Relaxed structures: amorphous B53Si26P21 oxide

A learned potential made each cell by melting and quenching, and DFT then relaxed it at 0 K.

A cell of the glass, with its volume free (B19O64P7Si9), relaxed in r2SCAN+rVV10:
99
Lattice="10.9521 0 0 0 10.9521 0 0 0 10.9521" pbc="T T T"
Si 6.103 6.291 0.08
O 7.674 6.034 0.317
B 8.812 6.795 0.267
O 3.704 1.33 0.366
P 6.719 2.402 0.412
O 9.934 0.724 0.643
O 6.978 0.86 0.681
O 1.182 8.809 0.83
O 3.355 5.396 0.855
Si 2.2 1.376 0.952
O 1.556 2.808 1.379
O 5.433 6.878 1.435
O 9.495 7.08 1.409
O 6.329 3.077 1.654
Si 3.92 6.456 1.913
O 3.077 7.832 1.874
B 1.842 8.349 1.95
B 7.11 0.529 2.011
Si 9.839 0.826 2.24
B 0.534 3.125 2.206
O 2.195 0.499 2.335
O 0.417 4.454 2.572
O 8.283 0.747 2.651
O 10.618 2.171 2.709
B 9.207 6.949 2.724
O 6.088 10.867 2.678
O 10.41 10.447 2.948
O 1.222 8.468 3.158
O 8.056 7.436 3.271
O 3.923 5.966 3.481
O 10.174 6.433 3.544
B 2.227 0.653 3.683
P 10.824 5.069 3.923
Si 0.474 9.662 3.905
O 9.56 4.202 4.221
Si 5.911 10.39 4.202
O 2.958 1.622 4.348
O 6.09 8.793 4.309
O 1.55 10.731 4.476
Si 7.302 7.788 4.648
O 8.585 2.124 4.782
B 3.832 6.114 4.815
O 4.454 10.739 4.775
O 0.892 5.238 4.948
O 6.93 0.282 5.17
B 9.511 3.164 5.182
O 10.674 9.09 5.202
O 6.781 6.406 5.353
P 3.906 1.096 5.505
O 3.171 7.089 5.484
O 4.641 5.222 5.604
O 8.225 8.55 5.706
P 8.017 1.141 5.801
O 10.778 2.733 5.763
O 4.876 2.077 5.937
O 9.112 0.102 6.147
Si 9.453 9.438 6.178
P 5.99 5.444 6.274
O 6.716 4.155 6.462
O 3.061 0.467 6.644
O 9.063 3.783 6.555
B 2.696 7.673 6.621
O 2.713 9.031 6.68
B 10.48 3.475 6.868
B 2.272 10.303 6.883
O 7.586 1.922 7.026
B 7.796 3.445 7.241
O 1.072 10.591 7.441
O 5.741 6.147 7.645
O 5.841 8.672 7.578
O 2.166 6.903 7.668
O 9.83 9.183 7.713
O 0.184 3.933 7.904
O 9.797 5.938 8.126
O 7.864 7.246 8.132
P 6.356 7.519 8.298
Si 0.015 10.025 8.509
O 7.78 3.764 8.581
B 10.593 4.92 8.817
B 9.026 6.803 8.776
P 2.139 6.315 9.11
O 3.377 5.495 9.292
O 10.337 0.288 9.352
O 0.832 5.635 9.433
O 0.696 8.979 9.488
B 8.573 3.675 9.688
O 6 7.432 9.798
O 9.787 4.257 9.858
O 9.295 7.267 10.045
O 2.301 7.466 10.156
O 5.623 2.329 10.26
O 3.523 3.462 10.435
O 5.355 5.003 10.507
B 1.38 8.438 10.497
B 10.831 0.6 10.594
B 3.92 4.818 10.576
B 4.279 2.397 10.658
O 1.231 0.705 10.784
O 8.052 2.928 10.755

A cell of the glass, with its volume free (B18O65P8Si9), relaxed in r2SCAN+rVV10:
100
Lattice="11.3338 0 0 0 11.3338 0 0 0 11.3338" pbc="T T T"
O 8.146 3.691 0.097
B 6.966 3.039 0.17
O 8.184 10.971 0.241
Si 5.437 10.212 0.31
O 4.134 9.281 0.399
B 3.78 6.31 0.591
B 2.043 4.527 0.652
O 8.991 6.102 0.651
Si 10.653 9.082 0.824
O 5.128 6.554 0.94
O 3.223 5.155 0.997
O 10.527 4.055 1.138
O 6.057 3.284 1.219
Si 9.005 4.548 1.187
B 8.535 7.241 1.181
O 9.218 8.403 1.161
O 0.515 8.206 1.533
O 10.7 10.521 1.54
O 1.489 3.7 1.561
B 0.179 3.363 1.778
O 7.272 7.374 1.784
O 6.166 10.365 1.77
Si 7.583 11.173 1.761
O 7.323 1.414 2.088
P 5.963 6.716 2.215
P 6.082 2.342 2.499
O 11.178 2.306 2.562
O 8.37 4.542 2.64
B 10.047 10.95 2.685
O 4.863 1.598 2.767
O 8.696 10.703 2.832
O 6.124 5.466 2.995
P 0.63 7.601 2.979
O 5.207 7.785 3.043
O 0.26 6.198 3.062
B 0.333 1.281 3.317
O 2.134 7.868 3.387
B 7.269 4.527 3.528
O 10.746 0.295 3.621
O 6.606 3.239 3.634
O 2.188 10.231 3.573
O 1.613 1.196 3.765
O 11.133 8.595 3.882
B 2.734 9.032 3.856
B 2.358 0.139 4.178
B 4.939 8.07 4.376
O 3.871 8.851 4.619
O 7.616 5.05 4.8
O 3.241 0.262 5.189
B 10.737 8.518 5.228
O 5.777 7.578 5.342
O 7.106 1.511 5.616
O 9.712 7.666 5.557
O 0.104 3.55 5.963
O 0.065 9.268 6.135
O 0.001 6.124 6.166
B 10.011 6.509 6.193
O 5.525 11.016 6.327
O 5.332 3.308 6.423
O 2.141 5.073 6.355
Si 7.749 5.091 6.357
Si 3.932 0.031 6.594
P 0.591 4.744 6.612
O 4.257 6.154 6.611
P 6.916 0.279 6.655
P 6.573 2.612 6.694
O 9.143 5.712 6.84
P 5.534 7.095 6.834
O 7.999 10.679 6.835
O 7.745 3.575 7.033
O 6.626 6.036 7.073
P 2.852 6.162 7.289
O 2.186 7.449 7.382
O 3.753 1.368 7.477
B 11.31 9.361 7.516
O 3.364 10.149 7.477
O 6.616 1.417 7.803
O 5.391 8.097 7.864
O 0.509 4.788 8.203
O 10.299 8.789 8.233
O 0.865 10.137 8.18
O 3.009 5.366 8.638
Si 2.36 10.198 8.749
Si 3.163 1.679 8.945
O 2.074 2.859 8.905
Si 1.771 4.4 9.185
O 2.501 0.311 9.493
B 9.959 9.143 9.521
O 8.669 9.492 9.736
O 2.692 9.052 9.822
O 4.357 2.237 9.886
B 5.354 1.551 10.508
O 6.599 2.131 10.576
O 10.875 9.087 10.56
O 1.506 4.688 10.725
O 6.536 9.503 10.663
B 7.816 9.995 10.659
B 3.338 8.545 10.886
O 5.093 0.319 11.015
O 3.12 7.217 11.179

A cell of the glass, with its volume free (B19O64P7Si9), relaxed in r2SCAN+rVV10:
99
Lattice="10.7205 0 0 0 10.7205 0 0 0 10.7205" pbc="T T T"
B 3.881 2.369 0.102
Si 10.054 9.27 0.057
B 5.161 0.152 0.209
B 9.749 1.3 0.328
B 1.313 2.489 0.282
O 8.893 8.174 0.266
O 8.671 2.129 0.409
B 2.073 9.202 0.446
O 4.379 3.57 0.571
Si 8.239 3.661 0.638
O 9.502 4.64 0.624
O 0.727 8.706 0.575
O 9.543 10.694 0.593
Si 0.302 4.922 1.102
O 3.137 8.428 1.148
O 2.052 10.592 1.104
O 1.097 3.508 1.153
O 4.705 10.411 1.433
P 4.221 4.445 1.861
O 3.063 5.325 1.933
O 7.456 3.81 2.051
O 5.56 5.233 2.05
P 4.18 9.068 2.082
B 6.807 4.904 2.536
O 0.289 5.692 2.489
P 2.185 0.154 2.59
O 5.172 8.229 2.719
O 2.64 1.551 2.841
O 4.308 3.336 2.954
O 3.204 9.818 3.179
O 0.819 10.603 3.266
O 8.925 1.322 3.359
B 7.725 1.233 3.54
O 7.361 5.732 3.482
B 1.111 6.155 3.455
O 1.513 7.472 3.471
O 6.432 1.112 3.734
Si 3.371 2.678 4.124
B 0.441 9.662 4.208
O 9.86 9.318 4.278
O 1.876 3.143 4.525
O 9.344 4.429 4.53
O 1.353 5.476 4.606
B 2.068 8.039 4.596
P 8.331 5.455 4.711
O 4.077 1.425 4.886
O 8.977 6.898 4.947
Si 5.505 0.736 5.043
O 1.396 9.156 5.057
B 1.435 4.268 5.178
O 3.155 7.541 5.214
O 5.26 9.873 5.169
O 4.153 3.897 5.274
Si 8.943 8.465 5.289
O 7.49 9.123 5.25
B 6.153 8.88 5.439
O 7.307 5.285 5.841
O 5.717 7.708 5.957
O 6.338 1.265 6.317
Si 4.208 7.357 6.401
O 1.236 4.238 6.535
P 4.493 4.285 6.688
O 4.223 5.789 6.837
O 9.575 8.722 6.814
O 5.878 3.91 7.143
B 7.231 4.567 7.103
O 0.149 0.1 7.173
O 8.238 3.593 7.253
B 6.849 0.729 7.46
B 0.328 1.435 7.632
B 8.656 2.419 7.678
O 3.556 3.541 7.672
O 3.772 8.248 7.684
O 1.156 8.557 7.664
P 10.621 9.405 7.698
O 1.591 1.897 7.79
O 10.028 2.269 7.804
Si 1.918 3.5 7.779
O 6.373 10.263 7.939
O 7.913 1.318 8.073
O 7.306 5.566 8.182
Si 2.472 8.158 8.633
O 2.221 6.588 8.88
O 1.504 4.307 9.108
O 10.091 9.507 9.109
B 6.586 9.624 9.133
O 7.351 8.497 9.173
P 6.632 5.435 9.568
B 1.569 5.611 9.568
O 5.183 5.577 9.606
O 2.489 9.268 9.782
O 7.194 4.079 10.168
B 7.856 7.752 10.214
O 6.016 10.038 10.293
O 4.81 1.392 10.517
O 7.4 6.488 10.468
O 0.274 1.683 10.596
O 2.572 2.151 10.55
O 0.925 5.916 10.704

A cell of the glass, with its volume free (B18O65P8Si9), relaxed in r2SCAN+rVV10:
100
Lattice="10.7332 0 0 0 10.7332 0 0 0 10.7332" pbc="T T T"
Si 2.092 6.909 0.032
O 10.486 3.411 0.211
O 1.08 5.667 0.159
O 10.643 10.066 0.231
O 5.589 0.918 0.388
B 9.977 2.161 0.452
O 2.461 3.426 0.505
O 6.402 8.612 0.77
B 2.877 10.408 0.82
B 3.636 3.513 1.225
O 10.654 1.475 1.47
O 4.09 4.831 1.476
O 2.673 7.328 1.529
O 3.966 9.807 1.469
O 1.854 0.018 1.647
O 4.279 2.429 1.634
P 0.281 10.711 1.622
B 5.521 1.701 1.69
O 5.516 6.753 1.865
O 6.726 2.399 1.951
B 6.345 7.955 2.143
P 4.941 5.542 2.599
O 7.626 7.725 2.622
O 5.395 0.638 2.755
O 10.477 10.036 2.785
O 9.792 5.311 2.904
P 4.656 10.065 2.859
P 2.471 7.01 3.023
O 1.25 6.09 3.1
O 5.566 8.861 3.053
B 10.597 6.35 3.183
Si 7.579 2.299 3.311
O 8.796 3.321 3.387
O 8.287 0.85 3.544
O 5.773 4.746 3.469
O 3.695 6.191 3.495
O 10.121 7.547 3.515
B 9.765 4.188 3.691
Si 8.557 7.833 3.919
O 2.264 8.23 3.854
O 3.645 10.159 3.979
O 6.574 2.475 4.598
O 0.023 4.007 4.632
O 8.457 9.23 4.701
B 3.059 9.124 4.82
Si 8.559 0.07 4.922
O 8.173 6.76 5.091
O 5.88 7.054 5.525
O 3.967 8.355 5.525
B 0.681 4.624 5.644
O 2.079 9.763 5.725
O 9.892 0.44 5.765
P 6.198 1.598 5.816
O 7.281 0.471 5.906
O 4.826 1.149 5.919
O 0.511 5.972 5.954
B 7.16 7.014 5.968
B 4.709 7.437 6.133
O 1.667 3.968 6.336
O 8.878 3.397 6.383
O 6.544 2.578 7.035
B 0.541 6.781 7.043
O 1.524 7.777 7.134
P 1.829 9.298 7.156
Si 10.413 0.646 7.277
O 4.289 6.891 7.319
O 7.431 7.289 7.302
O 0.807 1.769 7.418
P 7.847 3.417 7.416
Si 1.741 3.04 7.646
O 7.173 4.795 7.691
O 0.548 9.978 7.664
O 3.232 2.493 8.021
O 10.389 6.609 8.053
O 3.012 9.543 8.065
O 9.269 0.768 8.352
O 4.195 4.569 8.46
Si 7.274 6.205 8.492
B 4.215 3.229 8.585
Si 4.419 6.13 8.716
O 4.738 0.33 8.813
O 8.278 2.953 8.81
O 1.276 3.938 8.918
B 9.617 7.098 9.068
O 7.084 0.926 9.17
B 8.46 1.552 9.243
B 3.766 10.075 9.219
O 5.902 6.384 9.338
O 5.219 2.683 9.395
O 8.537 6.353 9.466
P 5.683 1.209 9.636
O 9.785 8.297 9.696
O 4.636 8.923 9.732
O 3.294 6.597 9.775
O 2.868 10.548 10.227
O 1.317 8.247 10.347
B 0.095 8.867 10.329
Si 1.151 4.074 10.52
O 8.958 1.559 10.582
B 5.477 8.793 10.666

A cell of the glass, with its volume free (B19O64P7Si9), relaxed in r2SCAN+rVV10:
99
Lattice="10.5889 0 0 0 10.5889 0 0 0 10.5889" pbc="T T T"
Si 5.041 2.583 0.072
O 1.615 8.503 0.142
O 9.458 3.945 0.307
O 1.499 3.975 0.686
O 5.475 3.873 0.884
O 1.529 0.406 1.035
O 4.159 1.669 1.165
Si 8.411 8.051 1.258
Si 0.037 3.801 1.42
O 6.815 0.333 1.491
O 6.768 7.768 1.484
O 9.104 6.707 1.821
O 10.531 2.317 2.086
O 8.612 9.449 2.069
B 5.84 3.851 2.29
Si 1.042 1.154 2.375
O 6.945 2.851 2.537
O 10.527 4.954 2.537
B 7.501 10.223 2.516
O 4.563 8.021 2.573
P 3.9 1.937 2.67
B 10 6.217 2.716
O 6.085 5.113 2.775
P 6.095 8.03 2.848
O 2.383 2.045 2.871
O 4.618 3.19 3.094
O 2.314 8.995 3.292
O 6.543 9.43 3.316
B 7.766 2.274 3.356
O 0.57 0.127 3.489
O 4.375 0.704 3.479
O 7.835 0.827 3.58
O 10.434 7.021 3.699
P 3.41 8.036 3.78
O 6.533 7.085 3.947
O 8.212 5.317 4.029
B 6.599 5.596 3.952
O 8.694 2.857 4.238
O 3.094 6.681 4.183
B 1.386 9.879 4.33
O 4.237 8.917 4.819
P 8.814 4.251 4.911
Si 3.878 10.518 4.893
B 7.698 0.545 5.004
O 2.321 0.114 5.09
O 10.292 4.38 5.227
O 6.085 5.109 5.192
Si 10.568 7.569 5.199
O 0.679 8.992 5.181
O 8.373 10.102 5.472
O 6.933 1.41 5.722
B 0.829 5.079 5.773
O 9.092 7.669 5.922
O 0.759 6.387 6.01
O 4.777 0.52 6.06
O 1.938 4.359 6.077
O 8.037 4.22 6.249
B 6.756 4.814 6.313
B 5.743 1.397 6.413
Si 8.455 8.967 6.632
B 2.002 3.182 6.771
O 0.83 2.518 7.016
O 3.222 2.675 7.117
O 6.898 8.751 7.092
O 5.053 7.112 7.247
O 5.516 2.24 7.456
O 6.251 5.044 7.543
B 5.137 5.813 7.737
O 9.409 9.374 7.844
B 4.264 2.566 7.967
O 9.535 1.137 8.137
P 5.847 8.173 8.093
O 1.532 8.063 8.211
O 4.775 9.327 8.248
Si 10.468 2.432 8.31
O 4.1 5.222 8.364
O 9.532 3.751 8.516
B 9.917 10.451 8.491
O 2.042 4.393 8.989
B 2.963 5.404 9.054
O 4.125 2.712 9.339
O 6.333 7.593 9.336
B 4.316 9.917 9.411
O 0.326 10.332 9.406
O 8.72 5.735 9.527
P 1.511 7.48 9.544
O 3.034 10.331 9.526
O 0.891 2.431 9.601
B 9.222 4.458 9.641
O 2.733 6.527 9.819
O 7.691 10.233 9.764
O 0.266 6.58 9.861
B 9.469 6.8 9.895
B 1.527 3.587 9.967
O 6.344 1.726 10.178
O 8.969 7.991 10.335
Si 1.618 10.106 10.3
O 5.204 10.147 10.442
P 6.629 0.24 10.554

A cell of the glass, with its volume free (B19O66P7Si10), relaxed in r2SCAN+rVV10:
102
Lattice="11.052 0 0 0 11.052 0 0 0 11.052" pbc="T T T"
B 6.389 3.931 0
B 7.74 2.007 0.34
O 7.737 9.445 0.368
B 0.387 0.873 0.629
O 10.538 5.502 0.76
B 7.991 10.694 0.792
O 4.976 1.213 0.877
O 6.674 4.433 1.24
O 10.745 10.854 1.224
O 1.426 1.473 1.269
O 8.213 2.378 1.555
O 2.399 3.707 1.984
O 8.47 10.83 2.13
B 4.595 0.891 2.153
P 2.214 2.326 2.35
Si 7.774 3.788 2.274
B 10.021 5.665 2.27
O 9.358 6.977 2.375
O 9.063 4.642 2.5
P 9.936 10.682 2.529
O 3.474 1.481 2.678
O 5.34 0.042 2.897
O 0.113 5.511 3.091
O 10.196 9.318 3.106
O 10.402 0.747 3.492
O 1.588 10.585 3.487
O 7.005 3.39 3.649
O 1.387 2.085 3.709
Si 9.545 7.889 3.658
P 0.879 0.642 4.1
B 5.343 10.777 4.233
B 0.272 5.998 4.337
O 8.207 8.325 4.511
O 6.239 9.784 4.591
O 10.591 7.197 4.681
O 3.821 8.46 4.868
O 8.509 10.808 5.02
O 4.601 0.454 5.112
Si 6.906 3.613 5.232
P 7.659 9.627 5.191
O 1.018 5.453 5.288
O 10.461 3.152 5.43
O 0.691 0.607 5.616
O 5.656 4.531 5.599
O 8.254 4.377 5.793
O 6.875 2.185 6.044
O 3.065 6.26 6.043
P 3.94 7.521 5.974
O 5.359 6.82 6.129
O 10.767 9.227 6.314
P 9.509 3.631 6.407
B 1.641 6.042 6.43
B 4.562 0.505 6.477
B 5.297 5.475 6.515
B 10.896 7.86 6.615
O 7.405 9.26 6.706
Si 0.659 10.438 6.741
O 1.073 7.333 6.827
B 7.768 1.749 6.996
O 2.188 9.971 6.973
O 3.852 1.494 7.098
O 9.736 7.293 7.167
O 8.888 2.491 7.311
O 5.215 10.625 7.251
O 3.782 8.205 7.412
O 9.997 4.651 7.478
O 1.638 5.137 7.582
O 7.572 0.645 7.744
O 4.986 5.096 7.783
B 2.925 9.191 7.823
Si 6.713 10.341 7.753
O 0.027 0.119 8.043
Si 9.562 6.058 8.153
O 0.619 2.721 8.311
Si 1.634 3.974 8.609
O 8.005 5.864 8.605
Si 3.53 1.757 8.671
O 3.107 3.312 8.865
Si 0.677 1.256 8.975
O 2.241 0.923 9.201
B 7.318 6.859 9.247
O 2.877 9.441 9.156
Si 4.923 5.605 9.309
O 6.703 9.783 9.262
O 10.523 6.284 9.468
O 5.976 6.844 9.464
O 4.734 1.218 9.603
O 8.051 7.902 9.728
O 3.431 6.064 9.777
O 1.043 4.473 10.107
B 7.475 9.066 10.125
O 5.398 4.443 10.295
B 3.522 9.283 10.344
O 11.032 1.191 10.444
O 7.09 2.85 10.543
B 2.791 6.976 10.541
P 0.342 5.74 10.625
B 4.631 0.538 10.785
O 1.438 6.814 10.879
O 7.859 0.689 11.016
O 3.398 8.102 11.014
O 4.202 10.301 10.953
